Relaxed structures: I41/amd TiO2(112) on R-3m Bi2Te3(0001)

3 cells of TiO2(112) on 5 of Bi2Te3(0001), with [3-1-1] along [10-10]; the film is strained by −0.2% and −4.5% in the plane and +2.6% along its normal. The learned potential PET-MAD placed the film on the substrate, for up to three pairs of terminations. DFT then relaxed up to 6 Å on each side of the interface, with the rest of the substrate held and the rest of the film rigid, and the same atoms of each slab alone.

The interface (30 Bi, 96 O, 45 Te and 48 Ti atoms), relaxed in r2SCAN+rVV10:
219
Lattice="0 7.6092 0 -10.983 -3.8046 0 0 0 64" pbc="T T F"
Te -10.976 -3.8 7.056
Te -8.779 0.005 7.056
Te -4.386 0.005 7.056
Te -6.583 3.81 7.056
Te -2.189 3.81 7.056
Bi -8.78 -2.531 8.763
Bi -10.976 1.273 8.763
Bi -6.583 1.273 8.763
Bi -2.19 1.273 8.763
Bi -4.386 5.078 8.763
Te -10.979 -1.264 10.828
Te -6.586 -1.264 10.828
Te -8.783 2.54 10.828
Te -4.39 2.54 10.828
Te -2.193 6.345 10.828
Bi -8.786 0 12.864
Bi -4.393 0 12.864
Bi 0 0 12.864
Bi -6.59 3.805 12.864
Bi -2.197 3.805 12.864
Te -8.786 -2.536 14.583
Te -6.59 1.268 14.583
Te -2.197 1.268 14.583
Te -4.393 5.073 14.583
Te 0 5.073 14.583
Te -6.59 -1.268 17.596
Te -8.786 2.536 17.596
Te -4.393 2.536 17.596
Te 0 2.536 17.596
Te -2.197 6.341 17.596
Bi -8.786 0 19.314
Bi -4.393 0 19.314
Bi 0 0 19.314
Bi -6.59 3.805 19.314
Bi -2.197 3.805 19.314
Te -8.786 -2.536 21.353
Te -6.59 1.268 21.353
Te -2.197 1.268 21.353
Te -4.393 5.073 21.353
Te 0 5.073 21.353
Bi -6.59 -1.268 23.391
Bi -8.786 2.536 23.391
Bi -4.393 2.536 23.391
Bi 0 2.536 23.391
Bi -2.197 6.341 23.391
Te -8.786 0 25.11
Te -4.393 0 25.11
Te 0 0 25.11
Te -6.59 3.805 25.11
Te -2.197 3.805 25.11
Te -8.786 -2.536 28.123
Te -6.59 1.268 28.123
Te -2.197 1.268 28.123
Te -4.393 5.073 28.123
Te 0 5.073 28.123
Bi -6.59 -1.268 29.842
Bi -8.786 2.536 29.842
Bi -4.393 2.536 29.842
Bi 0 2.536 29.842
Bi -2.197 6.341 29.842
Te -8.772 0.024 31.859
Te -4.391 -0.021 31.904
Te -0.02 0.002 31.877
Te -6.551 3.795 31.865
Te -2.234 3.775 31.895
Bi -8.787 -2.555 33.848
Bi -6.58 1.242 33.923
Bi -0.011 5.035 33.891
Bi -2.205 1.224 33.966
Bi -4.402 5.041 34.011
Te -8.832 2.547 35.527
Te -10.921 -1.319 35.566
Te -6.641 -1.263 35.651
Te -4.395 2.503 35.698
Te -2.162 6.282 35.678
O -4.148 0.057 38.319
O -1.537 1.177 38.305
O -7.764 3.824 38.331
O -8.791 1.097 38.37
O -0.513 3.916 38.371
O -5.108 4.912 38.354
Ti -5.175 -1.067 39.278
Ti -2.568 0.104 39.335
Ti -8.814 2.728 39.307
Ti -1.532 2.762 39.302
Ti -9.901 0.093 39.375
Ti -6.198 3.886 39.362
O -3.811 -1.289 40.391
O -10.128 1.488 40.435
O -2.813 1.483 40.424
O -7.465 2.504 40.422
O -0.149 2.481 40.378
O -6.481 5.292 40.404
O -6.115 0.149 40.547
O -9.771 3.954 40.542
O -8.722 -0.911 40.591
O -5.049 2.88 40.587
O -2.466 3.964 40.552
O -1.395 6.701 40.566
Ti -9.902 -2.042 41.62
Ti -6.238 1.752 41.632
Ti -2.585 5.586 41.617
Ti -7.114 -1.064 41.7
Ti -10.781 2.75 41.706
Ti -3.452 2.749 41.711
O -8.332 -2.309 42.644
O -1.013 5.314 42.643
O -7.371 0.527 42.693
O -0.052 0.534 42.689
O -4.669 1.504 42.653
O -3.71 4.343 42.691
O -10.57 -0.838 43.021
O -3.246 -0.836 43.024
O -6.9 2.96 43.034
O -5.968 -1.786 43.063
O -9.631 2.024 43.069
O -2.306 2.023 43.069
Ti -10.859 0.816 44.023
Ti -3.537 0.816 44.023
Ti -7.198 4.62 44.023
Ti -7.982 1.727 44.069
Ti -0.66 1.727 44.069
Ti -4.321 5.532 44.069
O -9.242 0.542 45.031
O -1.92 0.542 45.031
O -5.581 4.346 45.031
O -4.603 -0.44 45.076
O -8.264 3.364 45.076
O -0.942 3.364 45.076
O -10.546 -2.794 45.45
O -7.867 -1.811 45.404
O -6.885 1.01 45.45
O -4.205 1.994 45.404
O -3.224 4.815 45.45
O -0.544 5.798 45.404
Ti -8.149 -0.172 46.416
Ti -0.827 -0.172 46.416
Ti -4.488 3.633 46.416
Ti -8.932 -3.065 46.462
Ti -5.271 0.739 46.462
Ti -1.61 4.544 46.462
O -6.531 -0.446 47.424
O -10.192 3.359 47.424
O -2.87 3.359 47.424
O -9.214 -1.428 47.47
O -5.554 2.376 47.47
O -1.893 6.181 47.47
O -4.174 0.023 47.843
O -8.817 1.006 47.797
O -1.495 1.006 47.797
O -7.835 3.827 47.843
O -0.513 3.827 47.843
O -5.156 4.81 47.797
Ti -5.438 -1.16 48.809
Ti -9.099 2.645 48.809
Ti -1.777 2.645 48.809
Ti -9.883 -0.248 48.856
Ti -2.561 -0.248 48.856
Ti -6.222 3.556 48.856
O -7.482 2.371 49.818
O -0.16 2.371 49.818
O -3.821 6.175 49.818
O -10.165 1.389 49.863
O -2.843 1.389 49.863
O -6.504 5.193 49.863
O -8.786 -0.965 50.236
O -6.107 0.018 50.19
O -5.125 2.839 50.236
O -9.767 3.823 50.19
O -2.446 3.823 50.19
O -1.464 6.644 50.236
Ti -10.05 -2.147 51.203
Ti -7.172 -1.236 51.249
Ti -6.389 1.657 51.203
Ti -10.833 2.569 51.249
Ti -3.511 2.569 51.249
Ti -2.728 5.462 51.203
O -8.399 -2.435 52.202
O -7.453 0.422 52.248
O -0.131 0.422 52.248
O -4.738 1.37 52.202
O -3.792 4.227 52.248
O -1.077 5.175 52.202
O -6.031 -1.919 52.613
O -10.655 -0.95 52.571
O -3.333 -0.95 52.571
O -9.692 1.886 52.613
O -2.369 1.886 52.613
O -6.994 2.855 52.571
Ti -10.901 0.636 53.561
Ti -3.579 0.636 53.561
Ti -8.133 1.639 53.64
Ti -0.811 1.639 53.64
Ti -7.24 4.441 53.561
Ti -4.471 5.443 53.64
O -4.622 -0.551 54.693
O -9.301 0.469 54.66
O -1.979 0.469 54.66
O -8.283 3.254 54.693
O -0.961 3.254 54.693
O -5.64 4.274 54.66
O -10.576 -2.866 54.905
O -7.855 -1.912 54.867
O -6.915 0.939 54.905
O -4.194 1.893 54.867
O -3.254 4.744 54.905
O -0.533 5.697 54.867
Ti -8.11 -0.499 55.903
Ti -4.449 3.306 55.903
Ti -0.788 7.111 55.903
Ti -9.188 -3.121 55.973
Ti -5.527 0.684 55.973
Ti -1.866 4.489 55.973
O -9.184 -1.511 56.941
O -6.537 -0.442 56.942
O -5.523 2.293 56.941
O -10.198 3.363 56.942
O -2.877 3.363 56.942
O -1.862 6.098 56.941

The strained slab of I41/amd TiO2(112) alone (96 O and 48 Ti atoms), relaxed in r2SCAN+rVV10:
144
Lattice="0 7.6092 0 -10.983 -3.8046 0 0 0 32" pbc="T T F"
O -4.143 0.042 6.695
O -8.823 1.122 6.7
O -1.502 1.122 6.699
O -7.803 3.845 6.695
O -0.481 3.846 6.694
O -5.163 4.927 6.699
Ti -5.166 -1.075 7.658
Ti -9.894 0.096 7.722
Ti -2.572 0.096 7.722
Ti -8.827 2.73 7.659
Ti -1.505 2.73 7.658
Ti -6.232 3.9 7.722
O -10.151 1.492 8.779
O -2.828 1.493 8.779
O -7.459 2.481 8.754
O -0.137 2.48 8.753
O -6.49 5.297 8.779
O -3.798 6.285 8.753
O -6.091 0.151 8.924
O -9.752 3.956 8.924
O -2.43 3.956 8.924
O -8.714 -0.893 8.957
O -5.053 2.911 8.957
O -1.392 6.717 8.957
Ti -9.889 -2.032 9.992
Ti -6.228 1.773 9.992
Ti -2.567 5.578 9.992
Ti -7.105 -1.047 10.073
Ti -10.766 2.758 10.073
Ti -3.444 2.758 10.073
O -8.322 -2.292 11.018
O -4.661 1.513 11.018
O -1 5.318 11.018
O -7.361 0.542 11.06
O -0.039 0.542 11.06
O -3.7 4.347 11.06
O -5.957 -1.775 11.431
O -10.558 -0.829 11.39
O -3.236 -0.829 11.39
O -9.618 2.03 11.431
O -2.296 2.03 11.431
O -6.897 2.976 11.39
Ti -10.848 0.826 12.389
Ti -3.526 0.826 12.389
Ti -7.971 1.738 12.435
Ti -0.649 1.738 12.435
Ti -7.187 4.631 12.389
Ti -4.31 5.542 12.435
O -4.592 -0.43 13.442
O -9.231 0.552 13.397
O -1.909 0.552 13.397
O -8.253 3.375 13.442
O -0.931 3.375 13.442
O -5.57 4.357 13.397
O -10.535 -2.784 13.816
O -7.855 -1.801 13.77
O -6.874 1.021 13.816
O -4.194 2.004 13.77
O -3.213 4.825 13.816
O -0.533 5.809 13.77
Ti -8.921 -3.055 14.829
Ti -8.137 -0.162 14.782
Ti -0.816 -0.162 14.782
Ti -5.26 0.75 14.829
Ti -4.476 3.643 14.782
Ti -1.599 4.554 14.829
O -9.203 -1.418 15.836
O -6.52 -0.436 15.79
O -5.542 2.387 15.836
O -10.181 3.369 15.79
O -2.859 3.369 15.79
O -1.881 6.191 15.836
O -4.163 0.033 16.209
O -8.806 1.016 16.163
O -1.484 1.016 16.163
O -7.824 3.838 16.209
O -0.502 3.838 16.209
O -5.145 4.821 16.163
Ti -5.427 -1.149 17.175
Ti -9.872 -0.238 17.222
Ti -2.55 -0.238 17.222
Ti -9.088 2.655 17.175
Ti -1.766 2.655 17.175
Ti -6.211 3.567 17.222
O -10.154 1.399 18.229
O -2.832 1.399 18.229
O -7.471 2.381 18.184
O -0.149 2.381 18.184
O -6.493 5.204 18.229
O -3.81 6.186 18.184
O -8.775 -0.955 18.602
O -6.095 0.028 18.556
O -5.114 2.85 18.602
O -9.756 3.833 18.556
O -2.434 3.833 18.556
O -1.453 6.654 18.602
Ti -10.038 -2.137 19.569
Ti -7.161 -1.226 19.615
Ti -6.377 1.667 19.569
Ti -10.822 2.579 19.615
Ti -3.5 2.579 19.615
Ti -2.716 5.472 19.569
O -8.387 -2.424 20.568
O -7.441 0.432 20.614
O -0.12 0.432 20.614
O -4.726 1.38 20.568
O -3.78 4.237 20.614
O -1.066 5.185 20.568
O -10.643 -0.939 20.937
O -3.321 -0.939 20.937
O -6.982 2.865 20.937
O -6.019 -1.908 20.979
O -9.68 1.896 20.979
O -2.358 1.896 20.979
Ti -10.889 0.647 21.927
Ti -3.568 0.647 21.927
Ti -7.229 4.452 21.927
Ti -8.121 1.649 22.006
Ti -0.799 1.649 22.006
Ti -4.46 5.454 22.006
O -9.29 0.479 23.026
O -1.968 0.479 23.026
O -5.629 4.284 23.026
O -4.611 -0.54 23.059
O -8.272 3.264 23.059
O -0.95 3.264 23.059
O -7.843 -1.901 23.233
O -4.182 1.903 23.233
O -0.521 5.708 23.233
O -10.565 -2.855 23.271
O -6.904 0.949 23.271
O -3.243 4.754 23.271
Ti -9.177 -3.11 24.339
Ti -8.099 -0.488 24.269
Ti -5.516 0.694 24.339
Ti -4.438 3.317 24.269
Ti -1.855 4.499 24.339
Ti -0.777 7.121 24.269
O -9.173 -1.501 25.308
O -6.526 -0.432 25.308
O -5.512 2.304 25.308
O -10.187 3.373 25.308
O -2.865 3.373 25.308
O -1.851 6.108 25.308
